Relaxed crystal structures

Pb5TeS4 (I4/m), relaxed in r2SCAN:
{"group": "I4/m", "cell": {"a": 9.618, "c": 6.131}, "sites": [["Te", "2a", 0, 0, 0], ["Pb", "2b", 0, 0, 0.5], ["Pb", "8h", 0.3136, 0.1121, 0], ["S", "8h", 0.203, 0.3925, 0]]}

Pb5SeS4 (I4/m), relaxed in r2SCAN:
{"group": "I4/m", "cell": {"a": 9.511, "c": 6.019}, "sites": [["Se", "2a", 0, 0, 0], ["Pb", "2b", 0, 0, 0.5], ["Pb", "8h", 0.3055, 0.104, 0], ["S", "8h", 0.2006, 0.3974, 0]]}

Ge5SeS4 (R3m), relaxed in r2SCAN:
{"group": "R3m", "cell": {"a": 3.757, "c": 54.243}, "sites": [["Se", "3a", 0, 0, 0], ["S", "3a", 0, 0, 0.2006], ["S", "3a", 0, 0, 0.4029], ["S", "3a", 0, 0, 0.5994], ["S", "3a", 0, 0, 0.8017], ["Ge", "3a", 0, 0, 0.0925], ["Ge", "3a", 0, 0, 0.2889], ["Ge", "3a", 0, 0, 0.4914], ["Ge", "3a", 0, 0, 0.6925], ["Ge", "3a", 0, 0, 0.8903]]}

Sn5SeS4 (Ama2), relaxed in r2SCAN:
{"group": "Ama2", "cell": {"a": 20.333, "b": 11.931, "c": 4.351}, "sites": [["Sn", "4b", 0.25, 0.1322, 0.1], ["Sn", "8c", 0.0509, 0.1303, 0.0891], ["Sn", "8c", 0.6459, 0.1254, 0.0769], ["Se", "4b", 0.25, 0.3573, 0.0031], ["S", "8c", 0.0486, 0.3444, -0.0079], ["S", "8c", 0.6494, 0.3403, -0.0053]]}

Pt5SeS4 (P42/m), relaxed in r2SCAN:
{"group": "P4_2/m", "cell": {"a": 7.895, "c": 6.173}, "sites": [["Se", "2e", 0, 0, 0.25], ["S", "8k", 0.2014, 0.4092, 0.2502], ["Pt", "4j", 0.1044, 0.2122, 0], ["Pt", "4j", 0.3053, 0.6045, 0], ["Pt", "2d", 0.5, 0, 0]]}

Sn5SeS4 (Cmc21), relaxed in r2SCAN:
{"group": "Cmc2_1", "cell": {"a": 20.011, "b": 11.735, "c": 4.5}, "sites": [["Sn", "4a", 0, 0.1226, 0.345], ["Sn", "8b", 0.1996, 0.1237, 0.3348], ["Sn", "8b", 0.396, 0.1239, 0.3224], ["Se", "4a", 0, 0.3507, 0.2228], ["S", "8b", 0.2012, 0.3411, 0.2125], ["S", "8b", 0.3994, 0.3428, 0.2162]]}

Sn5TeS4 (Cmc21), relaxed in r2SCAN:
{"group": "Cmc2_1", "cell": {"a": 20.219, "b": 11.911, "c": 4.609}, "sites": [["Sn", "4a", 0, 0.119, 0.355], ["Sn", "8b", 0.1998, 0.1242, 0.3246], ["Sn", "8b", 0.3896, 0.128, 0.2937], ["Te", "4a", 0, 0.358, 0.2122], ["S", "8b", 0.2027, 0.3374, 0.1924], ["S", "8b", 0.3976, 0.3444, 0.2015]]}

Sn5TeS4 (Cmc21), relaxed in HSEsol:
{"group": "Cmc2_1", "cell": {"a": 20.209, "b": 11.552, "c": 4.358}, "sites": [["Sn", "4a", 0, 0.1159, 0.343], ["Sn", "8b", 0.199, 0.1214, 0.3078], ["Sn", "8b", 0.3894, 0.1238, 0.2795], ["Te", "4a", 0, 0.3604, 0.2163], ["S", "8b", 0.2031, 0.3416, 0.2003], ["S", "8b", 0.3976, 0.3469, 0.2083]]}

Sn5TeS4 (Cmc21), relaxed in r2SCAN:
{"group": "Cmc2_1", "cell": {"a": 4.066, "b": 11.823, "c": 22.922}, "sites": [["Te", "4a", 0, 0.3707, 0.0066], ["S", "4a", 0, 0.3476, 0.2083], ["S", "4a", 0, 0.3406, 0.4015], ["S", "4a", 0, 0.3353, 0.6123], ["S", "4a", 0, 0.3379, 0.8021], ["Sn", "4a", 0, 0.1283, 0.0388], ["Sn", "4a", 0, 0.1307, 0.2289], ["Sn", "4a", 0, 0.1236, 0.4145], ["Sn", "4a", 0, 0.1194, 0.6357], ["Sn", "4a", 0, 0.1214, 0.8286]]}

Sn5TeS4 (Cc), relaxed in r2SCAN:
{"group": "Cc", "cell": {"a": 10.054, "b": 11.911, "c": 9.343, "beta": 95.74}, "sites": [["Te", "4a", 0.088, 0.3564, 0.956], ["S", "4a", 0.2774, 0.3401, 0.3603], ["S", "4a", 0.4803, 0.3421, 0.7672], ["S", "4a", 0.6878, 0.3439, 0.1533], ["S", "4a", 0.8843, 0.3436, 0.5588], ["Sn", "4a", 0.145, 0.116, 0.9231], ["Sn", "4a", 0.3112, 0.1275, 0.3223], ["Sn", "4a", 0.5257, 0.1267, 0.7586], ["Sn", "4a", 0.7354, 0.1292, 0.1363], ["Sn", "4a", 0.934, 0.1273, 0.5373]]}

Sn5TeS4 (Pnma), relaxed in r2SCAN:
{"group": "Pnma", "cell": {"a": 11.782, "b": 20.253, "c": 4.615}, "sites": [["Sn", "4c", 0.1243, 0.25, 0.1558], ["Sn", "8d", 0.1279, 0.0517, 0.1251], ["Sn", "8d", 0.121, 0.6394, 0.0977], ["Te", "4c", 0.3723, 0.25, 0.0154], ["S", "8d", 0.3454, 0.0469, -0.0046], ["S", "8d", 0.3396, 0.6477, 0.0049]]}

Sn5TeS4 (Cmc21), relaxed in r2SCAN:
{"group": "Cmc2_1", "cell": {"a": 4.072, "b": 58.822, "c": 4.605}, "sites": [["Sn", "4a", 0, 0.2205, 0.305], ["Te", "4a", 0, 0.2709, 0.249], ["Sn", "4a", 0, 0.4264, 0.3602], ["S", "4a", 0, 0.4694, 0.2248], ["Sn", "4a", 0, 0.6221, 0.3596], ["S", "4a", 0, 0.665, 0.223], ["Sn", "4a", 0, 0.8285, 0.359], ["S", "4a", 0, 0.8715, 0.2243], ["Sn", "4a", 0, 0.0243, 0.36], ["S", "4a", 0, 0.0673, 0.2248]]}
